Relaxed structures from a DFT study of the reaction GaCl3(g) → GaCl2* + Cl* (dissociative adsorption) at the two atoms of the upper terrace's last dimer (bare Si and bare Si) on otherwise H-covered Si(001)-2×1 with rebonded SB steps

They can include metastable forms and reference structures, such as a clean host or a free molecule. Learned potentials proposed many of the starting structures, and made any amorphous part.

A slab (Cl3GaH90Si204), relaxed in r2SCAN+rVV10 with the first 128 atoms held:
298
Lattice="15.3748 0 0 0 30.7495 0 0 0 27.5" pbc="T T F"
H 1.922 0.789 6
H 5.766 0.789 6
H 9.609 0.789 6
H 13.453 0.789 6
H 1.922 3.055 6
H 5.766 3.055 6
H 9.609 3.055 6
H 13.453 3.055 6
H 1.922 4.633 6
H 5.766 4.633 6
H 9.609 4.633 6
H 13.453 4.633 6
H 1.922 6.899 6
H 5.766 6.899 6
H 9.609 6.899 6
H 13.453 6.899 6
H 1.922 8.476 6
H 5.766 8.476 6
H 9.609 8.476 6
H 13.453 8.476 6
H 1.922 10.742 6
H 5.766 10.742 6
H 9.609 10.742 6
H 13.453 10.742 6
H 1.922 12.32 6
H 5.766 12.32 6
H 9.609 12.32 6
H 13.453 12.32 6
H 1.922 14.586 6
H 5.766 14.586 6
H 9.609 14.586 6
H 13.453 14.586 6
H 1.922 16.164 6
H 5.766 16.164 6
H 9.609 16.164 6
H 13.453 16.164 6
H 1.922 18.43 6
H 5.766 18.43 6
H 9.609 18.43 6
H 13.453 18.43 6
H 1.922 20.007 6
H 5.766 20.007 6
H 9.609 20.007 6
H 13.453 20.007 6
H 1.922 22.273 6
H 5.766 22.273 6
H 9.609 22.273 6
H 13.453 22.273 6
H 1.922 23.851 6
H 5.766 23.851 6
H 9.609 23.851 6
H 13.453 23.851 6
H 1.922 26.117 6
H 5.766 26.117 6
H 9.609 26.117 6
H 13.453 26.117 6
H 1.922 27.695 6
H 5.766 27.695 6
H 9.609 27.695 6
H 13.453 27.695 6
H 1.922 29.961 6
H 5.766 29.961 6
H 9.609 29.961 6
H 13.453 29.961 6
Si 1.922 1.922 6.968
Si 5.766 1.922 6.968
Si 9.609 1.922 6.968
Si 13.453 1.922 6.968
Si 1.922 5.766 6.968
Si 5.766 5.766 6.968
Si 9.609 5.766 6.968
Si 13.453 5.766 6.968
Si 1.922 9.609 6.968
Si 5.766 9.609 6.968
Si 9.609 9.609 6.968
Si 13.453 9.609 6.968
Si 1.922 13.453 6.968
Si 5.766 13.453 6.968
Si 9.609 13.453 6.968
Si 13.453 13.453 6.968
Si 1.922 17.297 6.968
Si 5.766 17.297 6.968
Si 9.609 17.297 6.968
Si 13.453 17.297 6.968
Si 1.922 21.14 6.968
Si 5.766 21.14 6.968
Si 9.609 21.14 6.968
Si 13.453 21.14 6.968
Si 1.922 24.984 6.968
Si 5.766 24.984 6.968
Si 9.609 24.984 6.968
Si 13.453 24.984 6.968
Si 1.922 28.828 6.968
Si 5.766 28.828 6.968
Si 9.609 28.828 6.968
Si 13.453 28.828 6.968
Si 0 1.922 8.327
Si 3.844 1.922 8.327
Si 7.687 1.922 8.327
Si 11.531 1.922 8.327
Si 0 5.766 8.327
Si 3.844 5.766 8.327
Si 7.687 5.766 8.327
Si 11.531 5.766 8.327
Si 0 9.609 8.327
Si 3.844 9.609 8.327
Si 7.687 9.609 8.327
Si 11.531 9.609 8.327
Si 0 13.453 8.327
Si 3.844 13.453 8.327
Si 7.687 13.453 8.327
Si 11.531 13.453 8.327
Si 0 17.297 8.327
Si 3.844 17.297 8.327
Si 7.687 17.297 8.327
Si 11.531 17.297 8.327
Si 0 21.14 8.327
Si 3.844 21.14 8.327
Si 7.687 21.14 8.327
Si 11.531 21.14 8.327
Si 0 24.984 8.327
Si 3.844 24.984 8.327
Si 7.687 24.984 8.327
Si 11.531 24.984 8.327
Si 0 28.828 8.327
Si 3.844 28.828 8.327
Si 7.687 28.828 8.327
Si 11.531 28.828 8.327
Si 0 3.843 9.63
Si 3.843 3.843 9.63
Si 7.688 3.844 9.63
Si 11.532 3.844 9.63
Si 3.845 11.525 9.613
Si 7.651 11.527 9.612
Si 11.534 11.538 9.633
Si 15.347 11.525 9.613
Si 3.864 26.91 9.616
Si 7.668 26.911 9.616
Si 11.551 26.91 9.616
Si 15.355 26.91 9.616
Si 3.862 15.379 9.669
Si 7.663 15.378 9.668
Si 11.575 15.379 9.666
Si 15.355 15.38 9.67
Si 3.87 19.219 9.709
Si 7.653 19.221 9.705
Si 11.574 19.219 9.71
Si 15.345 19.219 9.711
Si 3.868 23.056 9.67
Si 7.663 23.056 9.67
Si 11.558 23.056 9.67
Si 15.351 23.056 9.669
Si -0.001 7.717 9.794
Si 3.84 7.716 9.791
Si 7.686 7.718 9.792
Si 11.542 7.717 9.791
Si 3.846 30.718 9.796
Si 7.686 30.719 9.796
Si 11.533 30.719 9.796
Si 15.373 30.719 9.795
Si 1.922 3.842 10.945
Si 5.765 3.84 10.944
Si 9.61 3.846 10.944
Si 13.454 3.843 10.945
Si 1.909 11.495 10.874
Si 9.571 11.52 10.889
Si 5.75 11.565 10.947
Si 9.623 15.402 10.934
Si 1.922 26.938 10.869
Si 9.61 26.941 10.87
Si 13.452 11.578 10.963
Si 1.921 15.38 10.964
Si 1.921 19.213 11.013
Si 9.611 19.241 10.99
Si 1.922 23.053 10.955
Si 9.61 23.06 10.953
Si 5.766 26.856 10.958
Si 13.453 26.856 10.958
Si 5.764 15.426 11.065
Si 13.466 15.429 11.082
Si 5.766 23.008 11.073
Si 13.455 23.006 11.075
Si 1.92 7.757 11.237
Si 5.762 7.763 11.235
Si 9.617 7.754 11.222
Si 13.457 7.778 11.249
Si 5.763 19.225 11.164
Si 13.462 19.215 11.18
Si 1.922 30.677 11.235
Si 5.766 30.657 11.247
Si 9.609 30.679 11.236
Si 13.453 30.657 11.247
Si 1.908 13.389 12.168
Si 9.641 13.448 12.204
Si 1.922 25.041 12.161
Si 9.611 25.045 12.162
Si 5.729 13.46 12.319
Si 13.481 13.466 12.341
Si 1.912 17.267 12.319
Si 9.653 17.29 12.275
Si 1.921 21.165 12.306
Si 9.614 21.173 12.305
Si 5.765 24.965 12.338
Si 13.454 24.965 12.339
Si 1.922 2.008 12.429
Si 5.766 2.002 12.428
Si 9.61 2.012 12.429
Si 13.453 2.003 12.427
Si 1.922 5.676 12.429
Si 5.764 5.678 12.427
Si 9.612 5.679 12.429
Si 13.455 5.683 12.427
Si 1.913 9.846 12.528
Si 9.639 9.845 12.521
Si 5.746 9.86 12.545
Si 5.746 17.274 12.534
Si 1.922 28.585 12.526
Si 9.609 28.587 12.528
Si 13.462 9.879 12.566
Si 13.478 17.272 12.57
Si 5.764 21.162 12.556
Si 13.459 21.161 12.56
Si 5.766 28.554 12.561
Si 13.454 28.555 12.561
Si -0.001 2.638 13.643
Si 3.845 2.637 13.643
Si 7.687 2.641 13.642
Si 11.533 2.64 13.643
Si -0.001 5.049 13.644
Si 3.844 5.048 13.643
Si 7.687 5.052 13.641
Si 11.535 5.051 13.644
Si 7.68 13.025 13.56
Si 0.07 13.136 13.605
Si 3.768 13.122 13.569
Si 11.513 13.124 13.579
Si 0.064 25.299 13.569
Si 3.781 25.3 13.567
Si 7.75 25.297 13.567
Si 11.47 25.299 13.568
Si 7.717 10.543 13.715
Si 3.814 10.627 13.737
Si 7.798 17.202 13.743
Si 0.025 27.798 13.738
Si 3.82 27.799 13.738
Si 7.711 27.798 13.739
Si 11.508 27.799 13.739
Si 0.025 10.639 13.756
Si 11.526 10.638 13.755
Si 0.123 17.167 13.847
Si 3.729 17.18 13.806
Si 11.438 17.179 13.797
Si 0.121 21.247 13.812
Si 7.804 21.245 13.799
Si 11.42 21.246 13.806
Si 3.728 21.252 13.805
Si 8.582 15.004 14.452
Si 0.734 15.058 14.944
Si 3.15 15.063 14.899
Si 10.912 15.053 14.903
Si 0.713 23.365 14.903
Si 3.134 23.367 14.902
Si 8.402 23.36 14.902
Si 10.823 23.362 14.901
H 0 2.111 15.04
H 3.844 2.111 15.04
H 7.689 2.117 15.04
H 11.531 2.114 15.04
H 0 5.577 15.04
H 3.846 5.577 15.039
H 7.686 5.581 15.037
H 11.532 5.58 15.04
Si 0.717 19.213 15.004
Si 3.133 19.217 14.987
Si 8.431 19.206 14.976
Si 10.841 19.203 14.991
H 3.811 10.131 15.144
H 7.723 10.121 15.145
H 0.041 28.292 15.146
H 3.804 28.291 15.146
H 7.726 28.29 15.148
H 11.492 28.291 15.148
H 0.04 10.131 15.157
H 11.486 10.137 15.157
H 3.669 15.054 16.298
H 0.229 23.37 16.316
H 3.622 23.368 16.313
H 7.914 23.361 16.313
H 11.306 23.365 16.314
H 0.318 15.038 16.367
H 0.235 19.233 16.414
H 3.645 19.218 16.39
H 7.902 19.158 16.37
H 11.307 19.22 16.404
Cl 13.247 13.207 16.874
Cl 13.361 16.812 16.887
Ga 12.025 15.046 17.045
Cl 10.836 15.117 18.846

A slab (Cl3GaH90Si204), relaxed in r2SCAN+rVV10 with the first 128 atoms held:
298
Lattice="15.3748 0 0 0 30.7495 0 0 0 27.5" pbc="T T F"
H 1.922 0.789 6
H 5.766 0.789 6
H 9.609 0.789 6
H 13.453 0.789 6
H 1.922 3.055 6
H 5.766 3.055 6
H 9.609 3.055 6
H 13.453 3.055 6
H 1.922 4.633 6
H 5.766 4.633 6
H 9.609 4.633 6
H 13.453 4.633 6
H 1.922 6.899 6
H 5.766 6.899 6
H 9.609 6.899 6
H 13.453 6.899 6
H 1.922 8.476 6
H 5.766 8.476 6
H 9.609 8.476 6
H 13.453 8.476 6
H 1.922 10.742 6
H 5.766 10.742 6
H 9.609 10.742 6
H 13.453 10.742 6
H 1.922 12.32 6
H 5.766 12.32 6
H 9.609 12.32 6
H 13.453 12.32 6
H 1.922 14.586 6
H 5.766 14.586 6
H 9.609 14.586 6
H 13.453 14.586 6
H 1.922 16.164 6
H 5.766 16.164 6
H 9.609 16.164 6
H 13.453 16.164 6
H 1.922 18.43 6
H 5.766 18.43 6
H 9.609 18.43 6
H 13.453 18.43 6
H 1.922 20.007 6
H 5.766 20.007 6
H 9.609 20.007 6
H 13.453 20.007 6
H 1.922 22.273 6
H 5.766 22.273 6
H 9.609 22.273 6
H 13.453 22.273 6
H 1.922 23.851 6
H 5.766 23.851 6
H 9.609 23.851 6
H 13.453 23.851 6
H 1.922 26.117 6
H 5.766 26.117 6
H 9.609 26.117 6
H 13.453 26.117 6
H 1.922 27.695 6
H 5.766 27.695 6
H 9.609 27.695 6
H 13.453 27.695 6
H 1.922 29.961 6
H 5.766 29.961 6
H 9.609 29.961 6
H 13.453 29.961 6
Si 1.922 1.922 6.968
Si 5.766 1.922 6.968
Si 9.609 1.922 6.968
Si 13.453 1.922 6.968
Si 1.922 5.766 6.968
Si 5.766 5.766 6.968
Si 9.609 5.766 6.968
Si 13.453 5.766 6.968
Si 1.922 9.609 6.968
Si 5.766 9.609 6.968
Si 9.609 9.609 6.968
Si 13.453 9.609 6.968
Si 1.922 13.453 6.968
Si 5.766 13.453 6.968
Si 9.609 13.453 6.968
Si 13.453 13.453 6.968
Si 1.922 17.297 6.968
Si 5.766 17.297 6.968
Si 9.609 17.297 6.968
Si 13.453 17.297 6.968
Si 1.922 21.14 6.968
Si 5.766 21.14 6.968
Si 9.609 21.14 6.968
Si 13.453 21.14 6.968
Si 1.922 24.984 6.968
Si 5.766 24.984 6.968
Si 9.609 24.984 6.968
Si 13.453 24.984 6.968
Si 1.922 28.828 6.968
Si 5.766 28.828 6.968
Si 9.609 28.828 6.968
Si 13.453 28.828 6.968
Si 0 1.922 8.327
Si 3.844 1.922 8.327
Si 7.687 1.922 8.327
Si 11.531 1.922 8.327
Si 0 5.766 8.327
Si 3.844 5.766 8.327
Si 7.687 5.766 8.327
Si 11.531 5.766 8.327
Si 0 9.609 8.327
Si 3.844 9.609 8.327
Si 7.687 9.609 8.327
Si 11.531 9.609 8.327
Si 0 13.453 8.327
Si 3.844 13.453 8.327
Si 7.687 13.453 8.327
Si 11.531 13.453 8.327
Si 0 17.297 8.327
Si 3.844 17.297 8.327
Si 7.687 17.297 8.327
Si 11.531 17.297 8.327
Si 0 21.14 8.327
Si 3.844 21.14 8.327
Si 7.687 21.14 8.327
Si 11.531 21.14 8.327
Si 0 24.984 8.327
Si 3.844 24.984 8.327
Si 7.687 24.984 8.327
Si 11.531 24.984 8.327
Si 0 28.828 8.327
Si 3.844 28.828 8.327
Si 7.687 28.828 8.327
Si 11.531 28.828 8.327
Si 0.001 3.843 9.63
Si 3.843 3.843 9.63
Si 7.688 3.844 9.63
Si 11.532 3.844 9.63
Si 3.845 11.525 9.613
Si 7.651 11.527 9.612
Si 11.535 11.538 9.633
Si 15.348 11.525 9.613
Si 3.863 26.91 9.616
Si 7.668 26.91 9.616
Si 11.551 26.91 9.616
Si 15.355 26.91 9.616
Si 3.862 15.379 9.669
Si 7.663 15.378 9.668
Si 11.576 15.379 9.665
Si 15.355 15.38 9.67
Si 3.87 19.219 9.71
Si 7.652 19.221 9.705
Si 11.574 19.219 9.71
Si 15.345 19.219 9.711
Si 3.868 23.056 9.67
Si 7.663 23.056 9.669
Si 11.558 23.056 9.67
Si 15.351 23.056 9.669
Si -0.001 7.717 9.794
Si 3.84 7.716 9.791
Si 7.686 7.718 9.792
Si 11.542 7.717 9.791
Si 3.846 30.719 9.795
Si 7.686 30.719 9.796
Si 11.533 30.719 9.796
Si 15.373 30.719 9.795
Si 1.922 3.842 10.945
Si 5.765 3.84 10.944
Si 9.61 3.845 10.944
Si 13.454 3.843 10.945
Si 1.909 11.495 10.874
Si 9.571 11.518 10.889
Si 5.75 11.565 10.947
Si 9.623 15.402 10.933
Si 1.922 26.938 10.869
Si 9.61 26.941 10.87
Si 13.452 11.578 10.963
Si 1.922 15.38 10.964
Si 1.921 19.213 11.013
Si 9.61 19.241 10.989
Si 1.922 23.053 10.955
Si 9.61 23.06 10.953
Si 5.766 26.856 10.958
Si 13.453 26.856 10.958
Si 5.765 15.426 11.065
Si 13.466 15.43 11.083
Si 5.766 23.008 11.073
Si 13.455 23.006 11.075
Si 1.92 7.757 11.237
Si 5.762 7.764 11.235
Si 9.617 7.753 11.222
Si 13.457 7.778 11.249
Si 5.763 19.225 11.164
Si 13.462 19.215 11.18
Si 1.922 30.677 11.235
Si 5.766 30.657 11.247
Si 9.609 30.679 11.236
Si 13.453 30.657 11.246
Si 1.909 13.389 12.168
Si 9.643 13.447 12.203
Si 1.922 25.041 12.161
Si 9.611 25.045 12.162
Si 5.73 13.46 12.319
Si 13.481 13.467 12.341
Si 1.912 17.267 12.319
Si 9.653 17.29 12.274
Si 1.921 21.165 12.306
Si 9.614 21.174 12.305
Si 5.766 24.965 12.338
Si 13.454 24.965 12.339
Si 1.922 2.008 12.429
Si 5.766 2.002 12.428
Si 9.61 2.011 12.429
Si 13.453 2.003 12.427
Si 1.922 5.676 12.429
Si 5.764 5.679 12.427
Si 9.612 5.679 12.43
Si 13.455 5.683 12.427
Si 1.914 9.846 12.528
Si 9.64 9.844 12.521
Si 5.747 9.86 12.546
Si 5.746 17.275 12.535
Si 1.922 28.585 12.526
Si 9.61 28.587 12.528
Si 13.463 9.878 12.566
Si 13.477 17.272 12.57
Si 5.764 21.163 12.556
Si 13.459 21.162 12.56
Si 5.766 28.555 12.561
Si 13.454 28.555 12.561
Si -0.001 2.638 13.643
Si 3.845 2.637 13.642
Si 7.687 2.641 13.642
Si 11.534 2.64 13.643
Si -0.001 5.049 13.644
Si 3.844 5.048 13.643
Si 7.687 5.052 13.641
Si 11.535 5.051 13.644
Si 7.682 13.026 13.56
Si 0.071 13.136 13.604
Si 3.769 13.122 13.569
Si 11.513 13.124 13.58
Si 0.064 25.299 13.569
Si 3.781 25.3 13.568
Si 7.75 25.297 13.568
Si 11.47 25.299 13.568
Si 7.718 10.543 13.714
Si 3.814 10.627 13.738
Si 7.799 17.203 13.743
Si 0.024 27.799 13.738
Si 3.82 27.799 13.738
Si 7.711 27.798 13.739
Si 11.508 27.799 13.739
Si 0.026 10.639 13.755
Si 11.527 10.638 13.754
Si 0.123 17.167 13.848
Si 3.729 17.18 13.806
Si 11.438 17.181 13.798
Si 0.12 21.247 13.813
Si 7.804 21.246 13.799
Si 11.42 21.247 13.806
Si 3.728 21.253 13.805
Si 8.585 15.005 14.452
Si 0.734 15.058 14.944
Si 3.15 15.063 14.899
Si 10.915 15.055 14.906
Si 0.713 23.365 14.903
Si 3.134 23.367 14.902
Si 8.402 23.36 14.902
Si 10.823 23.362 14.901
H 0 2.111 15.04
H 3.845 2.111 15.04
H 7.689 2.117 15.04
H 11.531 2.114 15.04
H 0 5.576 15.04
H 3.846 5.577 15.039
H 7.686 5.581 15.038
H 11.533 5.579 15.04
Si 0.717 19.214 15.004
Si 3.133 19.218 14.987
Si 8.43 19.208 14.975
Si 10.84 19.205 14.991
H 3.811 10.131 15.144
H 7.724 10.123 15.145
H 0.04 28.292 15.146
H 3.804 28.291 15.146
H 7.726 28.29 15.148
H 11.493 28.291 15.148
H 0.041 10.131 15.157
H 11.486 10.137 15.157
H 3.668 15.054 16.299
H 0.229 23.37 16.316
H 3.622 23.368 16.313
H 7.915 23.36 16.313
H 11.305 23.365 16.314
H 0.317 15.037 16.367
H 0.236 19.233 16.415
H 3.644 19.218 16.39
H 7.901 19.16 16.369
H 11.304 19.222 16.404
Cl 13.23 13.227 16.938
Cl 13.365 16.828 16.874
Ga 12.017 15.072 17.056
Cl 10.809 15.199 18.841
